Relaxed structures: BaFeSi3

Films of BaFeSi3 with (100) faces were cut to different thicknesses. Each has the bulk's composition, and bare surfaces. Indices refer to the conventional cell of the ordered crystal (I4mm). The in-plane lattice was held at the bulk's, and all atoms relaxed.

The (100) surface of BaFeSi3 (I4mm), 6.4 Å film, spin-polarized, relaxed in PBEsol:
15
Lattice="4.2417 0 0 0 9.919 0 0 0 17.2415" pbc="T T F"
Ba 2.121 4.976 6.28
Si 2.121 8.875 6.536
Fe 2.121 1.43 6.669
Si 0 2.437 6.717
Si 0 7.509 6.718
Ba 0 0.003 8.621
Si 2.121 2.619 8.621
Si 0 4.111 8.621
Fe 0 6.369 8.621
Si 2.121 7.403 8.621
Si 0 2.437 10.524
Si 0 7.509 10.524
Fe 2.121 1.43 10.572
Si 2.121 8.875 10.706
Ba 2.121 4.976 10.962

The (100) surface of BaFeSi3 (I4mm), 8.5 Å film, spin-polarized, relaxed in PBEsol:
20
Lattice="4.2417 0 0 0 9.919 0 0 0 19.3623" pbc="T T F"
Ba 2.121 4.986 6.227
Fe 2.121 1.389 6.608
Si 2.121 8.881 6.562
Si 0 2.447 6.691
Si 0 7.511 6.715
Si 0 4.095 8.532
Si 2.121 2.52 8.629
Si 2.121 7.408 8.625
Fe 0 6.42 8.652
Ba 0 9.916 8.702
Fe 2.121 1.46 10.711
Si 0 2.448 10.738
Ba 2.121 4.957 10.661
Si 0 7.479 10.733
Si 2.121 9.054 10.83
Si 2.121 2.551 12.648
Si 2.121 7.407 12.671
Si 0 3.921 12.801
Fe 0 6.348 12.754
Ba 0 0.027 13.135

The (100) surface of BaFeSi3 (I4mm), 10.6 Å film, spin-polarized, relaxed in PBEsol:
25
Lattice="4.2417 0 0 0 9.919 0 0 0 21.4831" pbc="T T F"
Ba 2.121 4.993 6.233
Fe 2.121 1.397 6.614
Si 2.121 8.858 6.576
Si 0 2.456 6.704
Si 0 7.505 6.724
Si 0 4.109 8.544
Si 2.121 2.504 8.646
Fe 0 6.405 8.652
Si 2.121 7.397 8.672
Ba 0 9.912 8.678
Fe 2.121 1.521 10.742
Si 0 2.463 10.742
Ba 2.121 4.927 10.742
Si 0 7.431 10.742
Si 2.121 9.039 10.742
Si 2.121 2.504 12.838
Fe 0 6.405 12.831
Si 2.121 7.397 12.811
Ba 0 9.912 12.805
Si 0 4.109 12.939
Si 0 2.456 14.779
Si 0 7.505 14.759
Fe 2.121 1.397 14.869
Si 2.121 8.858 14.907
Ba 2.121 4.993 15.25

The (100) surface of BaFeSi3 (I4mm), 12.7 Å film, spin-polarized, relaxed in PBEsol (doubtful):
30
Lattice="4.2417 0 0 0 9.919 0 0 0 23.6039" pbc="T T F"
Ba 2.121 4.999 6.214
Fe 2.121 1.396 6.627
Si 2.121 8.871 6.593
Si 0 2.451 6.693
Si 0 7.507 6.719
Si 0 4.108 8.515
Si 2.121 2.518 8.646
Fe 0 6.404 8.645
Ba 0 0.005 8.697
Si 2.121 7.392 8.665
Fe 2.121 1.493 10.747
Ba 2.121 4.917 10.714
Si 0 7.42 10.741
Si 0 2.449 10.816
Si 2.121 9.032 10.76
Si 0 4.072 12.844
Si 2.121 7.409 12.788
Si 2.121 2.46 12.863
Fe 0 6.453 12.857
Ba 0 9.876 12.89
Si 0 2.433 14.939
Ba 2.121 4.965 14.907
Fe 2.121 1.444 14.959
Si 0 7.477 14.958
Si 2.121 9.067 15.088
Si 2.121 2.547 16.885
Si 2.121 7.411 16.911
Si 0 3.911 17.011
Fe 0 6.355 16.976
Ba 0 0.039 17.39
